Relaxed surfaces of CaCu2Ga2 (I4/mmm)

Miller indices refer to the conventional cell with roughly a = 4.1 Å, c = 10.3 Å. A slab's termination, or an adsorbate's site, needn't be the most stable one. Unless it was free, the lattice is the bulk crystal's, which may come from another functional.

A (103) slab (3 Ca, 6 Cu and 6 Ga atoms), relaxed in r2SCAN:
15
Lattice="4.0984 0 0 -2.0492 8.0527 0 0 0 21.6379" pbc="T T F"
Ga 2.05 1.812 7.616
Cu -0.001 7.413 7.858
Ca 2.049 4.956 8.281
Cu 0 2.654 8.589
Ga -0.001 0.176 8.726
Ga 0.002 6.587 10.118
Cu -0.001 4.154 10.489
Ca 2.049 1.795 10.819
Cu 2.05 7.489 11.149
Ga 2.048 5.056 11.52
Ga 0.001 3.414 12.912
Cu 0 0.936 13.049
Ca 0 6.687 13.357
Cu 2.05 4.23 13.78
Ga 2.048 1.778 14.021

A (103) slab with S added as an adsorbate (6 Ca, 12 Cu, 12 Ga and 1 S atoms), relaxed in r2SCAN with the first 16 atoms held:
31
Lattice="8.1967 0 0 -2.0492 8.0527 0 0 0 21.6379" pbc="T T F"
Ga 2.05 1.812 6.366
Ga 6.148 1.812 6.366
Cu -0.001 7.413 6.608
Cu 4.097 7.413 6.608
Ca 2.049 4.956 7.031
Ca 6.148 4.956 7.031
Cu 0 2.654 7.339
Cu 4.098 2.654 7.339
Ga -0.001 0.176 7.476
Ga 4.097 0.176 7.476
Ga 0.002 6.587 8.868
Ga 4.1 6.587 8.868
Cu -0.001 4.154 9.239
Cu 4.098 4.154 9.239
Ca 2.049 1.795 9.569
Ca 6.148 1.795 9.569
Cu 6.15 7.482 9.918
Cu 2.047 7.574 9.903
Ga 2.056 5.117 10.185
Ga 6.148 5 10.265
Cu 4.131 1.136 11.75
Ga -0.084 3.378 11.746
Ga 4.18 3.624 11.685
Cu -0.067 0.803 12.108
Ca 0.111 6.762 12.113
Ca 3.942 6.815 12.166
Cu 2.022 4.283 12.404
Ga 2.083 1.873 12.719
Ga 6.084 2.143 12.787
Cu 6.15 4.702 12.781
S 6.146 6.862 13.614

A (103) slab with S added as an adsorbate (6 Ca, 12 Cu, 12 Ga and 1 S atoms), relaxed in r2SCAN with the first 16 atoms held:
31
Lattice="8.1967 0 0 -2.0492 8.0527 0 0 0 21.6379" pbc="T T F"
Ga 2.05 1.812 6.366
Ga 6.148 1.812 6.366
Cu -0.001 7.413 6.608
Cu 4.097 7.413 6.608
Ca 2.049 4.956 7.031
Ca 6.148 4.956 7.031
Cu 0 2.654 7.339
Cu 4.098 2.654 7.339
Ga -0.001 0.176 7.476
Ga 4.097 0.176 7.476
Ga 0.002 6.587 8.868
Ga 4.1 6.587 8.868
Cu -0.001 4.154 9.239
Cu 4.098 4.154 9.239
Ca 2.049 1.795 9.569
Ca 6.148 1.795 9.569
Cu 6.143 7.45 9.904
Cu 2.057 7.461 9.911
Ga 2.079 5.013 10.31
Ga 6.118 4.996 10.302
Ga 0.003 3.313 11.513
Cu 4.105 0.965 11.748
Cu -0.003 0.914 11.786
Ga 4.095 3.503 11.785
Ca -0.006 6.747 12.095
Ca 4.105 6.694 12.139
Ga 2.077 1.786 12.745
Cu 1.969 4.274 12.678
Cu 6.226 4.253 12.673
Ga 6.126 1.76 12.762
S -0.006 4.613 13.751

A (103) slab (6 Ca, 12 Cu and 12 Ga atoms), relaxed in r2SCAN with the first 16 atoms held:
30
Lattice="8.1967 0 0 -2.0492 8.0527 0 0 0 21.6379" pbc="T T F"
Ga 2.05 1.812 6.366
Ga 6.148 1.812 6.366
Cu -0.001 7.413 6.608
Cu 4.097 7.413 6.608
Ca 2.049 4.956 7.031
Ca 6.148 4.956 7.031
Cu 0 2.654 7.339
Cu 4.098 2.654 7.339
Ga -0.001 0.176 7.476
Ga 4.097 0.176 7.476
Ga 0.002 6.587 8.868
Ga 4.1 6.587 8.868
Cu -0.001 4.154 9.239
Cu 4.098 4.154 9.239
Ca 2.049 1.795 9.569
Ca 6.148 1.795 9.569
Cu 2.05 7.49 9.898
Cu 6.149 7.492 9.895
Ga 2.049 5.057 10.258
Ga 6.147 5.057 10.258
Ga 0 3.399 11.662
Ga 4.101 3.401 11.661
Cu -0.004 0.93 11.807
Cu 4.099 0.931 11.806
Ca 0 6.685 12.104
Ca 4.1 6.69 12.107
Cu 2.051 4.226 12.514
Cu 6.149 4.229 12.518
Ga 2.047 1.772 12.774
Ga 6.147 1.78 12.778
